Relaxed structures from a DFT study of Rh on Ta's site in Ta2O5 (C2/c)

They can include metastable forms and reference structures, such as a clean host or a free molecule. Learned potentials proposed many of the starting structures, and made any amorphous part.

A periodic cell (O120RhTa47, atomic moments summing to 1.9 μB), relaxed in r2SCAN:
168
Lattice="-12.8228 0 -0.0563 -3.7247 7.3006 -10.7666 -3.7247 -7.3006 -10.7666" pbc="T T T"
O -17.814 -0.374 -20.906
O -7.73 0.487 -20.173
O -10.565 -0.353 -19.544
O -13.083 0.281 -19.01
O -15.992 -0.27 -18.729
O -12.085 -2.086 -18.179
O -18.502 0.376 -18.235
Ta -10.245 -1.194 -17.605
Ta -16.633 1.245 -17.625
O -8.467 -0.492 -17.509
O -14.867 1.957 -17.54
Ta -6.693 -1.196 -17.428
Ta -13.083 1.254 -17.446
O -17.669 -2.077 -16.901
O -11.261 0.35 -16.859
O -17.665 2.782 -16.891
O -7.351 -2.696 -16.301
O -13.776 -0.259 -16.342
O -7.354 2.164 -16.304
O -16.656 0.274 -16.062
O -10.247 -2.162 -16.032
O -10.237 2.705 -16.03
O -12.754 -2.771 -15.494
O -6.339 -0.34 -15.482
O -12.754 2.096 -15.492
Ta -10.908 -3.665 -14.916
O -15.546 -1.935 -14.853
Ta -17.326 -1.234 -14.948
Ta -10.913 1.213 -14.914
Ta -17.325 3.634 -14.945
O -9.131 -4.366 -14.822
Ta -13.772 -1.218 -14.782
O -9.137 0.499 -14.821
O -15.548 2.93 -14.848
Ta -7.352 -3.666 -14.732
Ta -7.36 1.202 -14.735
Ta -13.777 3.651 -14.742
O -11.931 -0.345 -14.173
O -5.517 2.089 -14.15
O -11.922 4.522 -14.171
O -5.508 -2.78 -14.15
O -14.445 -4.626 -13.594
O -8.019 -2.162 -13.616
O -14.435 0.268 -13.643
O -8.025 2.702 -13.611
O -14.427 5.139 -13.616
O -17.317 -5.138 -13.38
O -17.324 -0.269 -13.378
O -17.325 4.599 -13.376
O -10.918 -2.694 -13.346
O -10.914 2.169 -13.34
O -6.999 -4.518 -12.785
O -13.431 -2.084 -12.817
O -7.005 0.345 -12.786
O -13.421 2.777 -12.804
O -7.01 5.212 -12.784
Ta -11.568 -6.084 -12.235
Ta -5.164 -3.646 -12.194
Ta -11.555 -1.177 -12.239
Ta -5.169 1.238 -12.204
O -16.213 1.937 -12.165
Ta -11.585 3.679 -12.221
Ta -5.173 6.099 -12.201
O -9.798 -5.357 -12.141
Ta -14.387 -3.587 -12.075
O -16.195 -2.97 -12.132
O -9.79 -0.483 -12.132
Ta -14.437 1.236 -12.072
O -9.805 4.375 -12.133
Ta -8.018 -6.06 -12.028
Ta -8.012 -1.201 -12.044
Ta -8.029 3.671 -12.042
Ta -14.46 6.128 -12.037
O -12.625 -4.537 -11.479
O -6.175 -2.091 -11.463
O -12.591 0.347 -11.496
O -6.187 2.779 -11.463
O -12.602 5.215 -11.483
O -15.095 -0.279 -10.959
O -15.122 4.584 -10.964
O -15.093 -5.201 -10.857
O -8.689 -2.699 -10.935
O -8.696 2.164 -10.926
O -8.691 7.036 -10.928
O -11.569 -7.022 -10.657
O -11.597 -2.167 -10.678
O -11.584 2.703 -10.657
O -5.141 -4.62 -10.634
O -5.169 0.27 -10.636
O -5.172 5.134 -10.632
O -7.658 -5.205 -10.105
O -14.106 -2.809 -10.122
O -7.676 -0.346 -10.098
O -14.094 2.08 -10.126
O -7.686 4.522 -10.097
Ta -5.745 -6.145 -9.509
O -10.462 -4.372 -9.462
Ta -12.234 -3.666 -9.547
Ta -5.838 -1.23 -9.515
O -10.475 0.49 -9.454
Ta -12.249 1.2 -9.543
Ta -5.844 3.634 -9.514
O -10.486 5.386 -9.457
Ta -12.288 6.087 -9.546
Ta -8.673 -3.684 -9.373
O -4.063 -1.939 -9.424
Ta -15.112 -1.236 -9.382
Ta -8.698 1.198 -9.358
O -4.069 2.923 -9.421
Ta -15.113 3.626 -9.394
Ta -8.708 6.071 -9.359
Rh -15.026 -6.065 -9.289
O -13.24 -5.212 -8.805
O -6.85 -2.777 -8.783
O -13.266 -0.35 -8.813
O -6.861 2.087 -8.777
O -13.274 4.514 -8.807
O -9.358 -2.169 -8.251
O -2.974 -4.594 -8.231
O -2.957 0.268 -8.22
O -9.372 2.697 -8.239
O -2.961 5.129 -8.219
O -12.244 -2.7 -7.979
O -12.256 2.162 -7.973
O -5.838 -5.136 -7.95
O -5.839 -0.265 -7.946
O -5.847 4.592 -7.941
O -8.35 -4.512 -7.417
O -14.757 -2.086 -7.447
O -8.351 0.346 -7.412
O -14.767 2.777 -7.441
Ta -12.918 -1.198 -6.862
Ta -12.927 3.673 -6.866
Ta -6.493 -3.642 -6.843
O -11.141 -0.495 -6.771
Ta -6.515 1.237 -6.83
O -11.15 4.376 -6.768
Ta -2.951 -3.642 -6.664
O -4.729 -2.921 -6.744
Ta -9.364 -1.21 -6.683
O -4.737 1.942 -6.738
Ta -9.375 3.67 -6.674
Ta -2.961 1.236 -6.648
O -7.524 -2.089 -6.093
O -13.94 0.347 -6.127
O -7.533 2.782 -6.09
O -10.04 -2.697 -5.553
O -3.629 -0.266 -5.531
O -10.043 2.178 -5.54
O -12.925 -2.164 -5.294
O -6.515 0.271 -5.261
O -12.933 2.706 -5.295
O -2.616 -2.78 -4.712
O -9.024 -0.343 -4.727
O -2.615 2.088 -4.704
Ta -7.182 -1.245 -4.157
Ta -13.593 1.196 -4.181
O -5.405 -1.939 -4.055
O -11.817 0.492 -4.089
Ta -3.628 -1.232 -3.963
Ta -10.039 1.189 -3.984
O -1.787 -0.347 -3.385
O -8.204 2.096 -3.406
O -4.286 0.268 -2.835
O -7.185 -0.272 -2.582
O -9.695 0.347 -2.039
O -12.503 -0.476 -1.411
O -2.45 0.345 -0.688

A periodic cell (O120RhTa47, charge +2, atomic moments summing to 1.8 μB), relaxed in r2SCAN:
168
Lattice="-12.8228 0 -0.0563 -3.7247 7.3006 -10.7666 -3.7247 -7.3006 -10.7666" pbc="T T T"
O -17.85 -0.27 -20.865
O -7.686 0.532 -20.129
O -10.549 -0.349 -19.55
O -13.068 0.277 -19.028
O -15.984 -0.267 -18.744
O -12.067 -2.082 -18.178
O -18.493 0.378 -18.233
Ta -10.226 -1.207 -17.592
Ta -16.61 1.232 -17.608
O -14.848 1.954 -17.553
O -8.457 -0.488 -17.502
Ta -13.068 1.239 -17.459
Ta -6.692 -1.216 -17.4
O -17.662 -2.081 -16.892
O -11.247 0.346 -16.864
O -17.654 2.773 -16.906
O -13.766 -0.263 -16.36
O -7.358 -2.709 -16.299
O -7.344 2.156 -16.313
O -16.637 0.266 -16.053
O -10.231 -2.165 -16.018
O -10.227 2.705 -16.038
O -12.748 -2.768 -15.492
O -6.326 -0.341 -15.479
O -12.738 2.084 -15.508
Ta -10.91 -3.662 -14.914
Ta -17.318 -1.242 -14.936
Ta -10.893 1.207 -14.918
O -15.536 2.915 -14.867
Ta -17.306 3.627 -14.947
O -9.136 -4.375 -14.805
O -15.536 -1.937 -14.85
Ta -13.767 -1.211 -14.792
O -9.124 0.493 -14.821
Ta -13.756 3.615 -14.779
Ta -7.36 -3.676 -14.723
Ta -7.348 1.201 -14.73
O -11.917 -0.343 -14.176
O -5.508 2.09 -14.156
O -11.938 4.533 -14.175
O -5.507 -2.785 -14.144
O -14.425 0.277 -13.655
O -14.466 5.13 -13.676
O -14.45 -4.625 -13.594
O -8.013 -2.164 -13.614
O -8.02 2.704 -13.623
O -17.32 -5.14 -13.376
O -17.316 -0.268 -13.374
O -10.915 2.177 -13.35
O -17.311 4.595 -13.38
O -10.92 -2.694 -13.34
O -7.003 -4.522 -12.777
O -13.426 -2.069 -12.825
O -6.999 0.347 -12.791
O -13.425 2.791 -12.816
O -7.005 5.21 -12.789
Ta -11.581 -6.073 -12.252
Ta -11.543 -1.157 -12.252
Ta -5.157 -3.635 -12.208
Ta -5.162 1.241 -12.201
O -16.207 1.946 -12.168
Ta -11.585 3.678 -12.232
Ta -5.17 6.089 -12.207
O -9.814 -5.377 -12.104
Ta -14.385 -3.556 -12.095
O -16.197 -2.955 -12.139
O -9.782 -0.479 -12.131
Ta -14.434 1.239 -12.081
O -9.806 4.375 -12.137
Ta -14.457 6.089 -12.129
Ta -8.015 -6.068 -12.04
Ta -8 -1.197 -12.045
Ta -8.03 3.664 -12.05
O -12.651 -4.539 -11.48
O -6.175 -2.096 -11.461
O -12.586 0.356 -11.501
O -6.181 2.783 -11.466
O -12.614 5.236 -11.469
O -15.091 -0.276 -10.963
O -8.686 -2.705 -10.937
O -8.691 2.168 -10.93
O -15.095 4.669 -10.914
O -8.69 7.033 -10.927
O -15.129 -5.171 -10.839
O -11.601 -2.16 -10.682
O -11.587 2.713 -10.663
O -11.697 -7.022 -10.639
O -5.114 -4.625 -10.64
O -5.165 0.273 -10.634
O -5.162 5.141 -10.628
O -7.634 -5.212 -10.091
O -14.117 -2.821 -10.126
O -7.675 -0.346 -10.1
O -14.095 2.1 -10.135
O -7.668 4.522 -10.104
Ta -12.223 -3.64 -9.569
Ta -5.801 -6.103 -9.53
O -10.464 -4.375 -9.465
Ta -5.835 -1.221 -9.512
O -10.473 0.499 -9.456
Ta -12.246 1.203 -9.547
Ta -5.837 3.627 -9.517
Ta -12.195 6.019 -9.523
Ta -8.678 -3.662 -9.367
O -4.062 -1.936 -9.422
Ta -15.118 -1.222 -9.382
Ta -8.693 1.202 -9.361
O -4.055 2.928 -9.433
Ta -15.109 3.626 -9.376
O -10.441 5.351 -9.438
Ta -8.653 6.069 -9.358
Rh -15.039 -6.057 -9.257
O -13.285 -5.233 -8.819
O -6.849 -2.779 -8.781
O -13.265 -0.348 -8.817
O -6.854 2.09 -8.774
O -13.263 4.528 -8.804
O -2.96 -4.594 -8.241
O -9.357 -2.172 -8.248
O -2.957 0.274 -8.22
O -9.363 2.702 -8.239
O -2.95 5.145 -8.213
O -5.802 -5.131 -7.964
O -12.258 -2.71 -7.986
O -12.26 2.171 -7.978
O -5.84 -0.265 -7.939
O -5.837 4.597 -7.947
O -8.316 -4.524 -7.424
O -14.761 -2.091 -7.447
O -8.351 0.347 -7.413
O -14.767 2.79 -7.445
Ta -12.923 -1.191 -6.864
Ta -6.502 -3.616 -6.832
O -11.143 -0.497 -6.777
Ta -6.513 1.238 -6.827
Ta -12.918 3.666 -6.848
O -11.143 4.38 -6.771
O -4.722 -2.923 -6.746
Ta -9.368 -1.195 -6.683
O -4.736 1.945 -6.735
Ta -9.364 3.674 -6.677
Ta -2.95 -3.623 -6.625
Ta -2.962 1.241 -6.645
O -7.519 -2.083 -6.088
O -13.94 0.347 -6.128
O -7.532 2.781 -6.081
O -10.027 -2.707 -5.571
O -3.628 -0.266 -5.532
O -10.047 2.182 -5.546
O -12.926 -2.169 -5.302
O -6.52 0.277 -5.252
O -12.926 2.703 -5.284
O -2.614 -2.788 -4.725
O -9.029 -0.341 -4.727
O -2.615 2.087 -4.701
Ta -7.182 -1.233 -4.152
Ta -13.598 1.192 -4.177
O -5.41 -1.936 -4.052
O -11.822 0.485 -4.088
Ta -3.631 -1.231 -3.964
Ta -10.052 1.196 -3.997
O -1.794 -0.352 -3.387
O -8.21 2.089 -3.382
O -4.298 0.271 -2.843
O -7.194 -0.275 -2.561
O -9.713 0.34 -2.037
O -12.499 -0.476 -1.397
O -2.452 0.344 -0.69

A periodic cell (O120RhTa47, charge +4), relaxed in r2SCAN:
168
Lattice="-12.8228 0 -0.0563 -3.7247 7.3006 -10.7666 -3.7247 -7.3006 -10.7666" pbc="T T T"
O -17.888 -0.242 -20.819
O -7.677 0.555 -20.149
O -10.556 -0.338 -19.55
O -13.066 0.278 -19.023
O -16.035 -0.262 -18.743
O -18.494 0.382 -18.267
O -12.064 -2.083 -18.178
Ta -10.227 -1.213 -17.585
Ta -16.599 1.249 -17.601
O -14.842 1.959 -17.556
O -8.454 -0.48 -17.52
Ta -6.709 -1.251 -17.379
Ta -13.062 1.229 -17.449
O -17.669 -2.081 -16.892
O -11.25 0.342 -16.855
O -17.661 2.773 -16.917
O -13.774 -0.262 -16.359
O -7.376 -2.721 -16.3
O -7.337 2.144 -16.338
O -16.637 0.272 -16.056
O -10.216 -2.174 -16.017
O -10.221 2.702 -16.035
O -12.74 -2.763 -15.492
O -6.326 -0.341 -15.491
O -12.738 2.09 -15.503
Ta -10.915 -3.666 -14.905
O -15.537 -1.943 -14.853
Ta -17.312 -1.242 -14.942
Ta -10.89 1.21 -14.912
O -15.536 2.914 -14.862
Ta -17.297 3.629 -14.945
O -9.14 -4.386 -14.797
Ta -13.773 -1.213 -14.787
O -9.122 0.488 -14.822
Ta -13.755 3.618 -14.768
Ta -7.37 -3.693 -14.71
Ta -7.349 1.198 -14.735
O -11.918 -0.342 -14.168
O -5.514 2.096 -14.159
O -11.946 4.54 -14.166
O -5.505 -2.784 -14.14
O -14.423 0.277 -13.657
O -14.473 5.142 -13.663
O -14.457 -4.628 -13.589
O -8.013 -2.175 -13.609
O -8.024 2.699 -13.631
O -17.317 -5.141 -13.385
O -17.317 -0.263 -13.383
O -17.308 4.604 -13.382
O -10.922 -2.692 -13.337
O -10.913 2.181 -13.345
O -6.998 -4.53 -12.782
O -13.432 -2.078 -12.824
O -6.998 0.338 -12.802
O -13.426 2.795 -12.812
O -7.006 5.203 -12.794
Ta -11.545 -1.152 -12.258
Ta -11.576 -6.083 -12.244
Ta -5.14 -3.636 -12.232
Ta -5.155 1.244 -12.21
O -16.208 1.95 -12.169
Ta -11.587 3.674 -12.228
Ta -5.173 6.091 -12.209
O -9.815 -5.367 -12.097
Ta -14.389 -3.558 -12.09
O -16.199 -2.939 -12.146
O -9.784 -0.48 -12.125
Ta -14.435 1.237 -12.082
Ta -8.038 3.66 -12.052
O -9.81 4.38 -12.132
Ta -14.463 6.095 -12.116
Ta -8.025 -6.07 -12.038
Ta -8.002 -1.2 -12.044
O -12.669 -4.546 -11.466
O -6.182 -2.125 -11.451
O -12.587 0.355 -11.5
O -6.188 2.775 -11.466
O -12.623 5.245 -11.459
O -15.093 -0.278 -10.968
O -8.695 -2.697 -10.929
O -8.695 2.173 -10.927
O -15.097 4.669 -10.913
O -8.697 7.047 -10.914
O -15.123 -5.171 -10.834
O -5.058 -4.659 -10.654
O -11.617 -2.167 -10.682
O -11.592 2.717 -10.656
O -11.688 -7.016 -10.628
O -5.164 0.26 -10.647
O -5.169 5.135 -10.634
O -7.604 -5.191 -10.094
O -14.124 -2.822 -10.119
O -7.671 -0.341 -10.104
O -14.097 2.095 -10.135
O -7.674 4.527 -10.107
Ta -12.218 -3.635 -9.565
Ta -5.816 -6.101 -9.531
O -10.462 -4.377 -9.46
Ta -5.831 -1.216 -9.512
O -10.475 0.494 -9.457
Ta -12.248 1.201 -9.547
Ta -5.835 3.627 -9.521
Ta -12.221 6.018 -9.537
Ta -8.685 -3.648 -9.355
O -4.065 -1.944 -9.42
Ta -15.129 -1.21 -9.38
Ta -8.701 1.203 -9.355
O -4.057 2.927 -9.429
Ta -15.107 3.62 -9.377
O -10.463 5.365 -9.421
Ta -8.664 6.066 -9.354
Rh -15.038 -6.055 -9.257
O -13.289 -5.234 -8.827
O -6.854 -2.769 -8.769
O -13.27 -0.355 -8.817
O -6.86 2.095 -8.769
O -13.265 4.519 -8.804
O -2.957 -4.609 -8.252
O -9.362 -2.179 -8.231
O -2.964 0.277 -8.222
O -9.367 2.698 -8.233
O -2.941 5.15 -8.215
O -5.785 -5.118 -7.971
O -12.258 -2.714 -7.978
O -12.266 2.163 -7.974
O -5.837 4.608 -7.955
O -5.837 -0.258 -7.94
O -14.768 -2.098 -7.452
O -8.297 -4.532 -7.424
O -8.35 0.342 -7.412
O -14.773 2.792 -7.445
Ta -12.924 -1.19 -6.868
Ta -12.915 3.662 -6.853
Ta -6.513 -3.609 -6.823
O -4.72 -2.919 -6.753
O -11.149 -0.488 -6.775
Ta -6.514 1.239 -6.823
O -11.146 4.383 -6.769
Ta -9.381 -1.188 -6.666
O -4.741 1.951 -6.732
Ta -9.373 3.674 -6.669
Ta -2.957 -3.598 -6.6
Ta -2.971 1.244 -6.644
O -7.522 -2.086 -6.077
O -13.946 0.344 -6.131
O -7.538 2.777 -6.073
O -10.032 -2.698 -5.558
O -3.635 -0.266 -5.532
O -10.05 2.188 -5.535
O -12.938 -2.172 -5.305
O -12.929 2.699 -5.286
O -6.52 0.273 -5.247
O -2.623 -2.792 -4.735
O -9.028 -0.336 -4.724
O -2.618 2.086 -4.704
Ta -13.595 1.184 -4.188
O -5.412 -1.942 -4.052
Ta -7.18 -1.23 -4.146
O -11.823 0.475 -4.085
Ta -3.64 -1.222 -3.96
Ta -10.059 1.198 -3.985
O -1.802 -0.352 -3.387
O -8.214 2.092 -3.368
O -4.312 0.268 -2.841
O -7.191 -0.274 -2.549
O -9.713 0.342 -2.026
O -12.507 -0.463 -1.378
O -2.463 0.34 -0.692

A periodic cell (O120RhTa47, charge -3, atomic moments summing to 0.9 μB), relaxed in r2SCAN:
168
Lattice="-12.8228 0 -0.0563 -3.7247 7.3006 -10.7666 -3.7247 -7.3006 -10.7666" pbc="T T T"
O -7.841 0.419 -20.2
O -10.596 -0.367 -19.522
O -13.114 0.251 -18.98
O -15.997 -0.286 -18.732
O -12.087 -2.106 -18.175
O -18.51 0.345 -18.12
Ta -16.691 1.236 -17.663
Ta -10.259 -1.186 -17.617
O -8.481 -0.499 -17.499
O -14.89 1.919 -17.49
Ta -6.705 -1.191 -17.434
Ta -13.124 1.229 -17.403
O -17.674 -2.097 -16.892
O -11.256 0.338 -16.851
O -17.674 2.792 -16.868
O -7.353 -2.706 -16.297
O -13.752 -0.288 -16.286
O -7.364 2.166 -16.279
O -16.664 0.268 -16.054
O -10.258 -2.174 -16.043
O -10.246 2.691 -16.012
O -12.755 -2.806 -15.497
O -6.359 -0.357 -15.461
O -12.755 2.081 -15.478
Ta -17.321 -1.218 -14.962
Ta -10.895 -3.673 -14.92
O -15.559 -1.957 -14.855
Ta -10.926 1.192 -14.912
Ta -17.341 3.633 -14.935
O -9.123 -4.382 -14.834
O -9.141 0.485 -14.82
O -15.56 2.923 -14.828
Ta -7.347 -3.661 -14.723
Ta -13.775 -1.282 -14.713
Ta -7.37 1.191 -14.728
Ta -13.795 3.652 -14.72
O -5.523 -2.777 -14.153
O -11.936 -0.353 -14.182
O -11.902 4.491 -14.175
O -5.52 2.077 -14.139
O -14.422 -4.606 -13.662
O -8.037 -2.171 -13.608
O -14.459 0.249 -13.624
O -8.024 2.697 -13.596
O -14.398 5.119 -13.615
O -17.324 -5.129 -13.377
O -17.333 -0.278 -13.371
O -17.33 4.589 -13.352
O -10.888 -2.72 -13.348
O -10.904 2.137 -13.33
O -7.015 -4.522 -12.788
O -13.4 -2.092 -12.816
O -7.023 0.34 -12.771
O -13.416 2.749 -12.8
O -7.015 5.214 -12.761
Ta -11.572 -6.071 -12.228
O -9.801 -5.355 -12.159
Ta -5.171 -3.617 -12.194
O -16.235 -2.907 -12.162
Ta -11.641 -1.244 -12.232
O -9.831 -0.505 -12.161
Ta -5.182 1.219 -12.203
O -16.226 1.923 -12.155
Ta -11.57 3.648 -12.224
Ta -5.16 6.104 -12.191
Ta -14.446 1.219 -12.062
O -9.796 4.363 -12.131
Ta -8.027 -6.054 -12.02
Ta -14.517 -3.789 -11.963
Ta -8.076 -1.2 -12.037
Ta -8.022 3.669 -12.029
Ta -14.433 6.137 -12.007
O -12.559 -4.525 -11.477
O -6.194 -2.081 -11.456
O -12.607 0.339 -11.479
O -6.189 2.77 -11.458
O -12.569 5.167 -11.524
O -15.113 -5.176 -10.973
O -15.124 4.553 -10.978
O -8.703 -2.689 -10.911
O -15.107 -0.273 -10.931
O -8.7 2.156 -10.918
O -8.698 7.032 -10.922
O -11.537 -7.041 -10.666
O -5.189 -4.591 -10.637
O -11.559 -2.147 -10.642
O -5.18 0.266 -10.627
O -11.572 2.684 -10.646
O -5.171 5.12 -10.628
O -14.002 6.826 -10.2
O -7.731 -5.199 -10.125
O -14.086 -2.782 -10.117
O -7.691 -0.347 -10.096
O -14.092 2.075 -10.115
O -7.682 4.512 -10.088
Ta -12.291 6.073 -9.556
Ta -5.747 -6.155 -9.529
Ta -12.247 -3.681 -9.533
Ta -5.851 -1.252 -9.523
Ta -12.25 1.187 -9.542
Ta -5.848 3.632 -9.509
O -10.47 5.348 -9.468
O -10.465 -4.375 -9.443
O -4.07 -1.935 -9.421
Ta -15.107 -1.259 -9.368
O -10.474 0.48 -9.44
O -4.072 2.913 -9.417
Ta -15.118 3.623 -9.396
Rh -15.028 -6.119 -9.254
Ta -8.69 -3.696 -9.348
Ta -8.701 1.19 -9.348
Ta -8.725 6.072 -9.346
O -13.161 -5.18 -8.753
O -6.862 -2.779 -8.771
O -13.27 -0.345 -8.799
O -6.862 2.079 -8.778
O -13.271 4.488 -8.804
O -3.021 -4.485 -8.224
O -9.37 -2.16 -8.232
O -2.96 0.266 -8.211
O -9.374 2.697 -8.244
O -2.957 5.124 -8.226
O -12.237 -2.678 -7.966
O -5.848 -0.271 -7.958
O -12.256 2.148 -7.967
O -5.848 -5.138 -7.931
O -5.841 4.58 -7.936
O -8.385 -4.533 -7.406
O -14.751 -2.053 -7.429
O -8.351 0.344 -7.41
O -14.768 2.769 -7.434
Ta -12.909 -1.207 -6.852
Ta -12.934 3.666 -6.865
Ta -6.484 -3.679 -6.844
Ta -6.511 1.222 -6.829
O -11.152 4.362 -6.767
Ta -2.964 -3.638 -6.67
O -4.761 -2.901 -6.701
Ta -9.358 -1.22 -6.657
O -11.137 -0.491 -6.747
O -4.734 1.931 -6.738
Ta -9.379 3.655 -6.665
Ta -2.957 1.222 -6.639
O -7.539 -2.098 -6.088
O -13.941 0.349 -6.113
O -7.529 2.767 -6.102
O -10.037 2.143 -5.576
O -10.053 -2.71 -5.546
O -3.628 -0.271 -5.521
O -12.921 -2.163 -5.273
O -6.503 0.256 -5.266
O -12.929 2.699 -5.293
O -9.016 -0.351 -4.715
O -2.614 2.085 -4.696
O -2.607 -2.763 -4.635
Ta -7.2 -1.256 -4.151
Ta -13.596 1.195 -4.171
O -11.822 0.487 -4.083
O -5.41 -1.944 -4.039
Ta -10.05 1.217 -3.971
Ta -3.641 -1.238 -3.944
O -1.784 -0.345 -3.364
O -8.186 2.079 -3.42
O -4.29 0.265 -2.828
O -7.185 -0.28 -2.586
O -9.684 0.343 -2.051
O -12.49 -0.501 -1.42
O -2.465 0.342 -0.693

A periodic cell (O120RhTa47, charge -1, atomic moments summing to 0.9 μB), relaxed in r2SCAN:
168
Lattice="-12.8228 0 -0.0563 -3.7247 7.3006 -10.7666 -3.7247 -7.3006 -10.7666" pbc="T T T"
O -17.795 -0.368 -20.911
O -7.748 0.514 -20.208
O -10.569 -0.358 -19.542
O -13.092 0.267 -18.994
O -15.985 -0.273 -18.729
O -12.081 -2.093 -18.178
O -18.489 0.356 -18.2
Ta -10.246 -1.192 -17.608
Ta -16.648 1.241 -17.628
O -8.468 -0.49 -17.509
O -14.871 1.94 -17.52
Ta -6.695 -1.191 -17.433
Ta -13.095 1.232 -17.423
O -17.671 -2.082 -16.898
O -17.663 2.781 -16.883
O -11.257 0.343 -16.85
O -7.352 -2.698 -16.302
O -13.762 -0.275 -16.302
O -7.352 2.16 -16.3
O -16.657 0.27 -16.058
O -10.246 -2.169 -16.038
O -10.24 2.695 -16.022
O -12.753 -2.79 -15.495
O -6.345 -0.346 -15.476
O -12.755 2.092 -15.48
Ta -10.907 -3.671 -14.917
O -15.554 -1.949 -14.851
Ta -17.326 -1.235 -14.949
Ta -10.919 1.201 -14.903
Ta -17.327 3.63 -14.943
O -9.129 -4.377 -14.83
O -9.139 0.493 -14.817
O -15.55 2.929 -14.838
Ta -7.354 -3.666 -14.734
Ta -13.774 -1.258 -14.735
Ta -7.362 1.196 -14.732
Ta -13.779 3.651 -14.732
O -5.517 -2.778 -14.155
O -11.935 -0.352 -14.17
O -11.921 4.516 -14.167
O -5.52 2.084 -14.147
O -14.432 -4.618 -13.629
O -8.029 -2.167 -13.615
O -14.444 0.255 -13.63
O -8.027 2.701 -13.609
O -14.421 5.138 -13.604
O -17.324 -5.133 -13.379
O -17.329 -0.272 -13.377
O -17.331 4.594 -13.372
O -10.908 -2.709 -13.348
O -10.915 2.162 -13.333
O -7.008 -4.519 -12.791
O -13.428 -2.117 -12.796
O -7.016 0.342 -12.783
O -13.422 2.774 -12.798
O -7.012 5.209 -12.781
Ta -11.569 -6.071 -12.229
Ta -5.172 -3.632 -12.197
O -16.216 -2.936 -12.15
Ta -11.604 -1.217 -12.232
Ta -5.175 1.229 -12.203
O -16.22 1.934 -12.162
Ta -11.586 3.675 -12.218
Ta -5.172 6.099 -12.2
O -9.794 -5.36 -12.145
O -9.818 -0.505 -12.142
Ta -14.442 1.23 -12.068
O -9.805 4.373 -12.131
Ta -8.017 -6.058 -12.028
Ta -14.463 -3.707 -12.014
Ta -8.042 -1.204 -12.044
Ta -8.03 3.669 -12.04
Ta -14.456 6.142 -12.028
O -12.573 -4.527 -11.483
O -6.188 -2.084 -11.465
O -12.602 0.342 -11.486
O -6.189 2.776 -11.463
O -12.598 5.21 -11.483
O -15.12 4.591 -10.959
O -15.101 -5.172 -10.936
O -8.694 -2.703 -10.926
O -15.109 -0.272 -10.949
O -8.698 2.16 -10.927
O -8.691 7.032 -10.928
O -11.556 -7.029 -10.661
O -11.577 -2.16 -10.653
O -11.584 2.7 -10.653
O -5.174 -4.591 -10.635
O -5.174 0.265 -10.634
O -5.172 5.131 -10.632
O -7.678 -5.21 -10.111
O -14.088 -2.784 -10.111
O -7.684 -0.349 -10.098
O -14.095 2.082 -10.122
O -7.685 4.518 -10.096
Ta -5.731 -6.146 -9.521
Ta -12.235 -3.669 -9.543
Ta -5.842 -1.244 -9.519
Ta -12.252 1.194 -9.544
Ta -5.844 3.631 -9.514
O -10.48 5.381 -9.455
Ta -12.28 6.087 -9.546
O -10.462 -4.377 -9.449
Ta -8.677 -3.695 -9.366
O -4.064 -1.944 -9.422
Ta -15.108 -1.244 -9.383
O -10.477 0.488 -9.45
Ta -8.7 1.193 -9.358
O -4.068 2.922 -9.424
Ta -15.112 3.63 -9.393
Ta -8.703 6.075 -9.356
Rh -14.996 -6.065 -9.278
O -13.209 -5.203 -8.798
O -6.852 -2.783 -8.779
O -13.269 -0.348 -8.804
O -6.86 2.083 -8.78
O -13.274 4.516 -8.805
O -2.95 -4.602 -8.226
O -9.358 -2.175 -8.241
O -2.955 0.265 -8.214
O -9.371 2.698 -8.244
O -2.966 5.13 -8.221
O -12.241 -2.698 -7.97
O -5.843 -0.269 -7.954
O -12.257 2.162 -7.975
O -5.834 -5.14 -7.946
O -5.843 4.588 -7.942
O -8.358 -4.53 -7.408
O -14.759 -2.087 -7.44
O -8.351 0.343 -7.414
O -14.768 2.778 -7.441
Ta -12.914 -1.204 -6.859
Ta -12.928 3.672 -6.865
Ta -6.498 -3.666 -6.844
O -11.139 -0.498 -6.764
Ta -6.512 1.23 -6.833
O -11.15 4.372 -6.768
Ta -2.957 -3.645 -6.667
O -4.734 -2.93 -6.743
Ta -9.359 -1.215 -6.676
O -4.735 1.937 -6.742
Ta -9.374 3.665 -6.674
Ta -2.957 1.232 -6.647
O -7.526 -2.099 -6.093
O -13.94 0.345 -6.122
O -7.53 2.776 -6.098
O -10.038 2.161 -5.559
O -10.044 -2.7 -5.545
O -3.63 -0.269 -5.53
O -12.926 -2.164 -5.285
O -6.51 0.263 -5.266
O -12.932 2.703 -5.295
O -2.616 -2.783 -4.706
O -9.019 -0.349 -4.725
O -2.615 2.086 -4.703
Ta -7.187 -1.245 -4.152
Ta -13.594 1.196 -4.177
O -5.406 -1.944 -4.054
O -11.818 0.491 -4.088
Ta -3.632 -1.236 -3.962
Ta -10.041 1.199 -3.984
O -1.787 -0.35 -3.383
O -8.194 2.084 -3.415
O -4.286 0.264 -2.834
O -7.181 -0.273 -2.585
O -9.689 0.348 -2.042
O -12.502 -0.485 -1.422
O -2.451 0.344 -0.694
